Relaxed structures from a DFT study of interstitial H near the interface of amorphous ZrO2 on amorphous Al2O3

They can include metastable forms and reference structures, such as a clean host or a free molecule. Learned potentials proposed many of the starting structures, and made any amorphous part.

A periodic cell (Al52HO158Zr40, charge +1), relaxed in r2SCAN:
251
Lattice="11 0 0 0 11 0 0 0 23.5601" pbc="T T T"
O 0.709 4.504 0.105
Zr 0.023 6.533 0.181
Zr 1.125 9.469 0.304
Zr 4.611 2.243 0.431
O 2.32 0.144 0.49
O 9.596 3.08 0.508
O 3.849 5.356 0.498
O 6.957 7.172 0.532
Zr 8.093 1.787 0.796
O 9.88 8.15 1.008
Zr 7.929 8.851 1.027
Zr 4.422 9.997 1.022
O 4.322 7.729 1.433
O 8.505 10.908 1.391
O 1.371 7.628 1.453
O 0.833 1.914 1.617
O 7.45 4.935 1.585
O 6.224 9.761 1.78
Zr 5.405 5.743 1.909
O 4.302 1.029 1.988
O 4.995 3.632 2.047
Zr 10.968 3.759 2.146
O 10.192 5.742 2.095
O 0.58 9.946 2.247
O 6.923 1.603 2.582
O 3.179 9.814 2.637
Zr 2.012 0.589 2.738
Zr 10.641 8.151 2.928
O 1.643 4.278 2.983
O 8.483 8.95 3.094
Zr 2.977 7.869 3.232
Zr 8.352 5.34 3.371
O 3.954 6.091 3.384
O 6.695 6.679 3.381
Zr 7.418 10.761 3.372
Zr 5.163 2.329 3.61
O 9.514 3.566 3.624
O 1.223 7.014 3.948
O 3.262 1.585 4.1
O 6.982 3.947 4.229
O 8.989 0.705 4.277
O 9.456 6.971 4.342
O 0.946 0.744 4.457
Zr 2.675 4.873 4.534
O 6.116 9.615 4.501
O 4.429 3.872 4.744
O 0.002 9.044 4.819
Zr 7.511 7.941 4.895
Zr 8.336 2.506 5.089
O 3.452 8.406 5.095
O 6.436 1.555 5.229
Zr 10.392 10.818 5.547
O 1.739 3.359 5.609
O 8.579 9.525 5.737
O 7.572 6.007 5.753
Zr 0.18 7.168 5.78
Zr 2.33 1.386 5.969
Zr 5.879 4.728 5.97
O 1.771 5.867 6.127
Zr 4.792 9.449 6.146
O 4.171 0.42 6.285
O 10.033 1.985 6.295
O 10.296 5.413 6.443
O 4.32 5.978 6.531
O 6.469 8.274 6.666
O 7.704 3.596 6.776
O 1.31 10.841 6.769
O 4.945 3.308 7.237
Zr 0.787 4.128 7.247
O 1.065 8.043 7.393
Zr 5.788 1.391 7.457
O 7.814 0.797 7.606
Zr 8.599 5.338 7.571
O 9.964 10.454 7.609
Zr 2.936 6.882 7.694
Zr 7.874 9.559 7.661
O 1.637 2.34 7.911
O 8.954 7.524 7.907
O 3.737 8.757 7.948
O 5.855 10.333 7.942
O 6.418 5.503 8.08
H 6.153 6.439 8.072
Zr 9.566 1.594 8.269
O 10.047 3.74 8.408
Zr 0.774 9.837 8.456
O 1.616 5.444 8.55
O 3.994 1.001 8.872
Zr 5.006 4.171 9.104
O 6.178 2.418 9.263
O 4.145 6.085 9.438
O 0.06 0.759 9.529
Zr 4.333 10.049 9.532
O 8.65 5.571 9.608
O 8.482 9.508 9.639
Zr 2.252 1.739 9.796
O 3.204 3.665 9.815
O 2.216 10.425 9.831
Zr 9.447 7.51 9.964
O 8.955 2.176 10.127
O 5.832 8.487 10.131
O 0.086 8.72 10.054
O 2.303 7.437 10.283
O 0.816 3.716 10.646
Zr 9.625 4.052 10.641
Zr 2.063 5.399 10.55
O 5.811 10.957 10.709
O 5.602 4.05 11.106
O 10.711 6.09 11.097
Zr 4.52 7.286 11.107
Zr 5.667 1.889 11.172
Zr 7.283 9.668 11.245
Zr 10.184 0.843 11.476
O 3.726 1.615 11.451
O 3.718 9.127 11.462
O 8.427 7.87 11.631
Zr 1.588 8.971 11.593
O 1.305 1.431 11.77
O 8.19 0.408 11.976
O 8.267 4.465 12.167
O 3.265 5.926 12.201
O 6.186 6.569 12.234
O 10.194 2.719 12.291
Al 6.543 4.834 12.313
O 10.953 10.106 12.309
Al 0.903 3.168 12.373
Al 2.762 1.228 12.919
Al 10.798 6.296 12.883
O 6.479 2.152 13
O 1.165 7.471 13.028
O 0.72 4.797 13.195
Al 7.557 7.366 13.158
O 6.971 9.122 13.213
O 2.131 10.467 13.402
O 2.247 2.907 13.545
Al 8.123 1.367 13.565
O 9.132 6.334 13.698
O 4.273 0.641 13.82
Al 2.776 6.593 13.817
O 9.823 0.742 13.877
O 6.64 4.636 14.074
O 3.586 8.192 14.133
Al 0.332 10.682 14.07
Al 8.428 4.572 14.164
Al 5.626 1.539 14.444
Al 3.602 10.017 14.435
O 8.669 2.841 14.488
O 4.394 5.863 14.66
O 7.037 0.486 14.764
Al 1.548 4.09 14.842
O 6.787 7.314 14.924
Al 6.864 9.717 14.879
O 0.875 1.205 15.066
Al 10.246 2.132 15.099
Al 4.927 7.533 15.188
Al 5.409 4.617 15.323
O 1.96 5.835 15.256
O 10.831 9.646 15.406
O 10.851 3.849 15.486
O 5.191 9.499 15.462
O 5.217 2.818 15.598
O 8.239 9.179 15.845
O 8.44 5.22 15.976
O 3.075 10.803 15.954
Al 8.218 7.309 16.09
Al 2.192 1.337 16.227
O 2.395 3.192 16.172
O 9.991 7.084 16.388
O 9.67 1.23 16.513
Al 9.336 10.428 16.547
Al 10.252 5.194 16.617
Al 0.062 8.457 16.692
O 4.311 7.348 16.846
Al 2.269 6.257 16.997
O 5.851 4.897 17.07
Al 4.341 10.3 17.184
O 1.632 7.925 17.345
Al 5.505 2.4 17.362
O 5.306 0.721 17.494
Al 7.639 4.676 17.515
O 7.248 2.858 17.559
O 0.716 5.52 17.56
Al 8.528 1.674 17.747
O 7.361 7.144 17.669
O 10.346 9.69 17.824
O 8.025 10.997 17.793
O 2.453 1.542 17.938
Al 2.51 3.386 17.965
Al 5.614 7.61 17.986
O 9.567 4.375 18.11
O 3.175 5.175 18.086
O 5.527 9.33 18.196
O 2.969 10.073 18.401
O 4.376 3.152 18.585
Al 4.881 4.969 18.628
Al 2.124 8.661 18.881
Al 6.868 10.259 18.855
O 1.134 3.551 19.135
Al 0.124 5.061 19.232
O 9.146 2.047 19.328
O 7.604 5.124 19.267
O 5.304 6.575 19.346
Al 2.648 0.51 19.445
Al 8.023 6.969 19.436
Al 10.666 10.368 19.429
O 0.823 0.627 19.739
O 9.752 6.851 19.651
O 7.664 8.862 19.65
Al 8.791 3.828 19.771
O 0.674 8.985 19.857
O 1.101 6.22 20.24
O 3.031 7.909 20.172
O 6.674 0.423 20.26
Al 0.94 2.304 20.372
O 5.309 4.416 20.431
O 2.699 2.002 20.478
Al 3.931 3.211 20.58
Al 0.001 7.556 20.623
O 9.418 10.766 20.584
Al 8.242 1.263 20.7
O 10.224 4.236 20.738
O 3.713 10.646 20.765
O 7.798 3.014 21.029
Al 2.682 6.305 21.021
Al 5.761 6.059 21.115
O 7.276 6.982 21.15
Al 7.223 8.719 21.345
Al 3.952 8.903 21.344
Al 5.252 0.296 21.436
O 2.954 4.533 21.361
O 5.022 2.216 21.595
O 5.641 9.375 21.669
Al 6.345 3.445 21.818
O 4.376 6.938 21.889
O 0.4 2.397 22.083
O 0.085 8.073 22.332
Al 9.467 10.61 22.336
O 8.413 1.004 22.485
Al 10.316 3.849 22.538
O 6.408 5.055 22.53
O 8.332 9.278 22.593
O 2.019 6.395 22.751
O 9.388 5.499 22.94
O 3.143 8.883 23.038
Al 2.489 4.545 23.131
O 0.019 10.939 23.052
O 5.106 0.351 23.227
Al 1.25 1.526 23.446
O 2.737 2.772 23.44
O 6.544 2.716 23.501
Al 7.722 5.678 23.511
Al 3.528 7.078 23.51

A periodic cell (Al52HO158Zr40, charge +1), relaxed in r2SCAN:
251
Lattice="11 0 0 0 11 0 0 0 23.5601" pbc="T T T"
O 0.712 4.507 0.109
Zr 0.021 6.538 0.183
Zr 1.12 9.471 0.315
Zr 4.615 2.237 0.432
O 2.32 0.144 0.502
O 9.603 3.082 0.51
O 3.844 5.36 0.5
O 6.969 7.18 0.523
Zr 8.102 1.788 0.796
O 9.9 8.175 1.006
Zr 7.936 8.859 1.032
Zr 4.426 9.993 1.031
O 4.324 7.732 1.434
O 8.515 10.912 1.393
O 1.384 7.627 1.453
O 0.843 1.921 1.627
O 7.449 4.937 1.582
O 6.232 9.771 1.778
Zr 5.4 5.742 1.909
O 4.308 1.027 1.993
O 4.997 3.633 2.042
O 10.195 5.759 2.091
Zr 10.988 3.775 2.15
O 0.592 9.946 2.261
O 6.937 1.61 2.576
Zr 2.029 0.592 2.744
O 3.192 9.812 2.655
Zr 10.641 8.154 2.936
O 1.654 4.294 2.999
O 8.482 8.952 3.094
Zr 2.966 7.862 3.232
Zr 8.344 5.338 3.37
O 3.951 6.09 3.381
O 6.693 6.686 3.37
Zr 7.425 10.772 3.385
Zr 5.175 2.337 3.611
O 9.528 3.58 3.618
O 1.207 7.03 3.957
O 3.27 1.593 4.105
O 6.984 3.944 4.23
O 9.021 0.704 4.262
O 9.442 6.973 4.34
O 0.967 0.74 4.468
O 6.103 9.601 4.482
Zr 2.698 4.871 4.561
O 4.439 3.862 4.754
O 10.988 9.042 4.834
Zr 7.5 7.94 4.884
Zr 8.352 2.513 5.065
O 3.448 8.378 5.109
O 6.458 1.505 5.191
Zr 10.406 10.826 5.539
O 1.728 3.359 5.607
O 7.551 6.013 5.748
O 8.571 9.543 5.713
Zr 0.135 7.152 5.79
Zr 2.339 1.399 5.976
Zr 5.882 4.74 6.018
O 1.72 5.854 6.123
Zr 4.793 9.442 6.124
O 4.178 0.408 6.271
O 10.069 1.996 6.298
O 10.234 5.41 6.452
O 4.252 5.933 6.495
O 7.748 3.524 6.739
O 6.477 8.302 6.663
O 1.333 10.843 6.786
O 4.902 3.249 7.225
Zr 0.721 4.131 7.212
Zr 5.794 1.387 7.41
O 1.052 8.036 7.397
O 7.823 0.785 7.59
Zr 8.483 5.346 7.612
Zr 7.888 9.584 7.631
O 9.968 10.453 7.602
Zr 2.922 6.861 7.664
O 1.609 2.357 7.909
O 8.953 7.534 7.918
O 3.723 8.741 7.945
O 5.844 10.336 7.945
O 6.425 5.316 8.047
Zr 9.557 1.614 8.26
O 10.01 3.752 8.438
Zr 0.766 9.831 8.444
O 1.569 5.45 8.537
O 3.957 0.986 8.855
Zr 5.097 4.186 9.063
O 6.177 2.362 9.248
H 6.123 7.808 9.205
O 0.056 0.767 9.521
O 4.098 6.071 9.454
Zr 4.287 10.069 9.48
O 8.609 5.593 9.647
O 8.457 9.5 9.633
Zr 2.244 1.782 9.781
O 3.202 3.653 9.808
O 2.199 10.394 9.852
Zr 9.449 7.506 9.962
O 5.837 8.351 9.955
O 8.954 2.163 10.143
O 0.087 8.72 10.066
O 2.283 7.409 10.377
Zr 2.068 5.333 10.497
O 0.806 3.699 10.648
Zr 9.607 4.063 10.642
O 5.804 10.863 10.715
Zr 5.665 1.85 11.143
O 5.609 4.01 11.097
O 10.685 6.076 11.105
Zr 4.409 7.213 11.168
Zr 7.361 9.727 11.289
O 3.733 1.581 11.44
O 3.805 9.099 11.417
Zr 10.216 0.871 11.461
O 8.405 7.883 11.625
Zr 1.584 8.984 11.59
O 1.305 1.439 11.77
O 8.206 0.414 11.983
O 8.255 4.458 12.174
O 3.247 5.874 12.225
O 6.165 6.561 12.214
O 10.191 2.728 12.301
Al 6.53 4.819 12.302
O 10.941 10.11 12.306
Al 0.898 3.177 12.387
Al 2.764 1.228 12.914
Al 10.794 6.295 12.885
O 6.478 2.127 12.98
O 1.156 7.474 13.047
Al 7.538 7.358 13.148
O 0.71 4.795 13.215
O 6.961 9.12 13.215
O 2.135 10.456 13.379
O 2.251 2.908 13.543
Al 8.125 1.379 13.576
O 9.117 6.337 13.691
O 4.262 0.64 13.828
Al 2.742 6.586 13.829
O 9.817 0.745 13.883
O 6.625 4.633 14.065
O 3.589 8.181 14.097
Al 0.323 10.68 14.068
Al 8.414 4.575 14.159
Al 5.622 1.538 14.437
Al 3.597 10.01 14.429
O 8.664 2.847 14.497
O 4.378 5.86 14.663
O 7.035 0.485 14.761
Al 1.546 4.082 14.852
O 6.776 7.306 14.915
Al 6.856 9.717 14.882
O 0.877 1.2 15.057
Al 10.244 2.13 15.106
Al 4.919 7.527 15.181
Al 5.399 4.617 15.319
O 1.948 5.829 15.271
O 5.18 9.491 15.449
O 10.826 9.642 15.404
O 10.851 3.838 15.499
O 5.213 2.823 15.583
O 8.233 9.173 15.84
O 3.052 10.776 15.949
O 8.432 5.22 15.971
Al 8.213 7.3 16.082
Al 2.19 1.324 16.226
O 2.397 3.181 16.173
O 9.988 7.079 16.383
O 9.667 1.224 16.515
Al 9.329 10.423 16.546
Al 10.246 5.189 16.619
Al 0.057 8.454 16.691
O 4.309 7.356 16.842
Al 2.255 6.25 17.009
O 5.845 4.894 17.067
Al 4.332 10.291 17.178
Al 5.496 2.401 17.348
O 1.627 7.921 17.345
O 5.284 0.725 17.446
O 7.24 2.852 17.549
Al 7.635 4.668 17.511
O 0.704 5.518 17.568
Al 8.519 1.668 17.745
O 7.358 7.143 17.664
O 10.34 9.687 17.822
O 8.015 10.991 17.788
O 2.446 1.53 17.936
Al 2.508 3.374 17.968
Al 5.612 7.611 17.984
O 9.556 4.366 18.104
O 3.17 5.17 18.087
O 5.531 9.334 18.19
O 2.969 10.067 18.403
O 4.374 3.147 18.58
Al 4.878 4.967 18.628
Al 2.12 8.656 18.883
Al 6.878 10.243 18.864
O 1.129 3.545 19.134
Al 0.118 5.056 19.239
O 9.137 2.042 19.325
O 7.597 5.118 19.262
O 5.301 6.574 19.343
Al 2.646 0.504 19.447
Al 8.02 6.959 19.435
Al 10.664 10.365 19.428
O 9.75 6.838 19.65
O 0.822 0.622 19.744
O 7.669 8.851 19.655
Al 8.784 3.822 19.769
O 0.668 8.978 19.852
O 1.098 6.215 20.241
O 3.027 7.907 20.174
O 6.67 0.418 20.254
Al 0.941 2.301 20.376
O 5.305 4.415 20.43
O 2.699 2.001 20.473
Al 3.93 3.209 20.583
Al 10.996 7.55 20.622
O 9.415 10.762 20.581
Al 8.238 1.26 20.7
O 10.218 4.228 20.738
O 3.711 10.643 20.765
O 7.791 3.01 21.024
Al 2.678 6.304 21.024
Al 5.755 6.056 21.117
O 7.274 6.973 21.15
Al 3.949 8.9 21.348
Al 5.25 0.291 21.436
O 2.952 4.531 21.363
Al 7.225 8.708 21.352
O 5.022 2.212 21.594
O 5.641 9.37 21.662
Al 6.343 3.441 21.822
O 4.373 6.938 21.891
O 0.406 2.399 22.087
O 0.082 8.073 22.328
Al 9.47 10.61 22.335
O 8.415 1.003 22.482
Al 10.318 3.85 22.542
O 6.404 5.052 22.532
O 8.334 9.279 22.592
O 2.015 6.396 22.75
O 9.39 5.5 22.938
O 3.14 8.885 23.041
Al 2.49 4.544 23.134
O 0.02 10.943 23.054
O 5.101 0.344 23.226
O 2.741 2.772 23.442
Al 1.252 1.528 23.455
O 6.546 2.71 23.499
Al 7.722 5.681 23.508
Al 3.52 7.082 23.515

A periodic cell (Al52HO158Zr40, net moment 1 μB), relaxed in r2SCAN:
251
Lattice="11 0 0 0 11 0 0 0 23.5601" pbc="T T T"
O 0.704 4.507 0.09
Zr 0.002 6.532 0.179
Zr 1.098 9.464 0.302
Zr 4.606 2.256 0.436
O 2.293 0.129 0.477
O 9.606 3.082 0.501
O 3.824 5.352 0.488
O 6.953 7.189 0.524
Zr 8.101 1.791 0.801
O 9.866 8.16 1.004
Zr 4.393 10.004 1.027
Zr 7.905 8.881 1.079
O 1.366 7.622 1.438
O 4.293 7.721 1.432
O 8.459 10.909 1.393
O 0.823 1.91 1.606
O 7.444 4.926 1.568
O 6.174 9.758 1.822
O 4.244 1.021 1.948
Zr 5.38 5.703 1.911
O 4.973 3.63 2.035
Zr 10.992 3.766 2.14
O 10.19 5.736 2.071
O 0.553 9.938 2.24
O 6.984 1.707 2.572
O 3.147 9.798 2.64
Zr 1.988 0.577 2.734
Zr 10.604 8.151 2.926
O 1.667 4.275 2.977
O 8.426 8.921 3.122
Zr 2.937 7.844 3.206
Zr 8.34 5.302 3.354
O 3.94 6.086 3.39
O 6.676 6.637 3.374
Zr 7.254 10.836 3.426
Zr 5.183 2.241 3.599
O 9.539 3.554 3.609
O 1.18 7.021 3.922
O 3.22 1.557 4.087
O 6.997 3.926 4.238
O 8.966 0.638 4.309
O 9.45 6.935 4.32
O 0.909 0.719 4.454
Zr 2.722 4.82 4.548
O 6.112 9.49 4.641
O 4.428 3.804 4.775
O 10.961 9.027 4.822
Zr 7.524 7.897 4.856
Zr 8.366 2.477 5.067
O 3.368 8.409 5.096
O 6.496 1.485 5.245
O 1.673 3.348 5.591
Zr 10.362 10.793 5.552
O 7.577 6.001 5.741
Zr 0.17 7.144 5.764
O 8.547 9.43 5.827
Zr 2.285 1.393 5.946
Zr 5.899 4.691 5.984
O 1.757 5.844 6.1
Zr 4.68 9.48 6.123
O 4.138 0.427 6.278
O 10.06 1.953 6.304
O 10.26 5.448 6.498
O 4.294 5.948 6.483
O 7.77 3.523 6.748
O 6.387 8.118 6.756
O 1.318 10.825 6.773
O 4.947 3.256 7.227
Zr 0.747 4.135 7.233
H 6.236 7.31 7.282
Zr 5.814 1.375 7.448
O 1.059 8.025 7.381
Zr 8.505 5.314 7.626
O 9.97 10.43 7.626
O 7.831 0.763 7.672
Zr 2.933 6.855 7.661
Zr 7.907 9.555 7.739
O 1.638 2.349 7.909
O 3.732 8.737 7.941
O 5.86 10.296 7.887
O 6.439 5.386 7.996
O 8.869 7.539 8
Zr 9.578 1.593 8.281
O 10.044 3.737 8.437
O 1.613 5.437 8.532
Zr 0.79 9.82 8.452
O 4.028 0.984 8.879
Zr 5.143 4.218 9.042
O 6.223 2.409 9.244
O 4.136 6.07 9.428
O 0.072 0.749 9.528
Zr 4.35 10.041 9.526
O 8.623 5.553 9.657
O 8.531 9.558 9.7
Zr 2.287 1.763 9.781
O 3.266 3.647 9.782
O 2.235 10.408 9.825
Zr 9.448 7.495 10.006
O 8.975 2.168 10.148
O 5.857 8.497 10.123
O 0.108 8.693 10.055
O 2.331 7.414 10.306
Zr 2.17 5.34 10.502
O 0.865 3.721 10.656
Zr 9.649 4.055 10.653
O 5.828 10.966 10.695
Zr 5.667 1.91 11.14
O 5.646 4.064 11.082
O 10.678 6.078 11.122
Zr 4.537 7.281 11.085
Zr 7.289 9.684 11.271
Zr 10.202 0.836 11.467
O 3.74 1.617 11.458
O 3.74 9.121 11.46
Zr 1.605 8.952 11.581
O 8.427 7.885 11.661
O 1.32 1.427 11.763
O 8.204 0.408 11.992
O 8.288 4.459 12.191
O 3.294 5.917 12.205
O 6.197 6.573 12.237
O 10.218 2.713 12.295
Al 6.565 4.84 12.306
O 10.962 10.096 12.308
Al 0.923 3.165 12.377
Al 2.769 1.22 12.914
Al 10.811 6.285 12.894
O 6.479 2.147 12.982
O 1.178 7.46 13.037
O 0.718 4.782 13.223
Al 7.555 7.371 13.175
O 6.957 9.126 13.233
O 2.136 10.463 13.402
Al 8.129 1.371 13.561
O 2.26 2.898 13.552
O 9.138 6.338 13.716
O 4.273 0.635 13.83
Al 2.783 6.59 13.81
O 9.825 0.736 13.888
O 6.647 4.638 14.07
O 3.588 8.192 14.143
Al 0.335 10.675 14.065
Al 8.436 4.571 14.159
Al 5.627 1.546 14.43
Al 3.599 10.014 14.437
O 8.674 2.84 14.491
O 4.4 5.868 14.668
O 7.039 0.498 14.767
Al 1.549 4.085 14.844
O 6.786 7.305 14.935
Al 6.862 9.733 14.89
O 0.877 1.2 15.07
Al 10.249 2.125 15.101
Al 4.929 7.535 15.195
Al 5.418 4.622 15.317
O 1.969 5.83 15.258
O 10.834 9.641 15.406
O 10.855 3.837 15.503
O 5.193 9.5 15.475
O 5.22 2.828 15.582
O 8.241 9.179 15.844
O 8.441 5.215 15.98
O 3.065 10.789 15.957
Al 8.219 7.305 16.092
Al 2.196 1.331 16.225
O 2.401 3.187 16.173
O 9.991 7.081 16.394
O 9.668 1.225 16.518
Al 9.341 10.424 16.544
Al 10.252 5.187 16.618
Al 0.064 8.454 16.691
O 4.317 7.355 16.855
Al 2.266 6.252 16.996
O 5.854 4.894 17.069
Al 4.346 10.297 17.18
Al 5.501 2.406 17.346
O 1.634 7.922 17.342
O 5.291 0.732 17.457
Al 7.641 4.665 17.512
O 7.247 2.851 17.553
O 0.714 5.518 17.559
Al 8.522 1.663 17.749
O 7.363 7.152 17.673
O 10.348 9.687 17.823
O 8.023 10.985 17.798
O 2.449 1.536 17.937
Al 2.512 3.38 17.965
Al 5.619 7.618 17.994
O 9.568 4.367 18.109
O 3.175 5.174 18.086
O 5.536 9.34 18.204
O 2.975 10.069 18.401
O 4.376 3.151 18.576
Al 4.883 4.97 18.627
Al 2.126 8.658 18.877
Al 6.888 10.24 18.88
O 1.131 3.547 19.129
Al 0.121 5.058 19.231
O 9.145 2.042 19.326
O 7.604 5.119 19.259
O 5.308 6.575 19.347
Al 2.65 0.506 19.444
Al 8.02 6.96 19.442
Al 10.666 10.363 19.431
O 9.75 6.843 19.647
O 0.824 0.621 19.738
O 7.668 8.844 19.673
Al 8.79 3.824 19.768
O 0.675 8.979 19.851
O 1.101 6.22 20.227
O 3.033 7.907 20.166
O 6.673 0.421 20.257
Al 0.94 2.301 20.369
O 5.306 4.416 20.424
O 2.699 2.003 20.468
Al 3.932 3.21 20.578
Al 10.996 7.551 20.619
O 9.412 10.754 20.578
Al 8.241 1.262 20.701
O 10.222 4.236 20.734
O 3.709 10.647 20.764
O 7.792 3.015 21.018
Al 2.678 6.305 21.017
Al 5.75 6.052 21.122
O 7.274 6.962 21.157
O 2.949 4.532 21.349
Al 3.944 8.903 21.346
Al 5.252 0.293 21.44
Al 7.219 8.697 21.373
O 5.022 2.214 21.585
O 5.635 9.367 21.655
Al 6.346 3.436 21.826
O 4.366 6.933 21.888
O 0.395 2.395 22.073
O 0.066 8.072 22.322
Al 9.446 10.6 22.336
O 8.415 1.006 22.473
Al 10.309 3.848 22.536
O 6.391 5.049 22.535
O 8.316 9.276 22.61
O 2.004 6.396 22.735
O 9.374 5.499 22.927
O 3.129 8.879 23.028
O 10.999 10.937 23.044
Al 2.477 4.54 23.119
O 5.105 0.345 23.225
Al 1.24 1.521 23.44
O 2.725 2.767 23.422
O 6.549 2.703 23.49
Al 7.707 5.697 23.505
Al 3.508 7.077 23.509
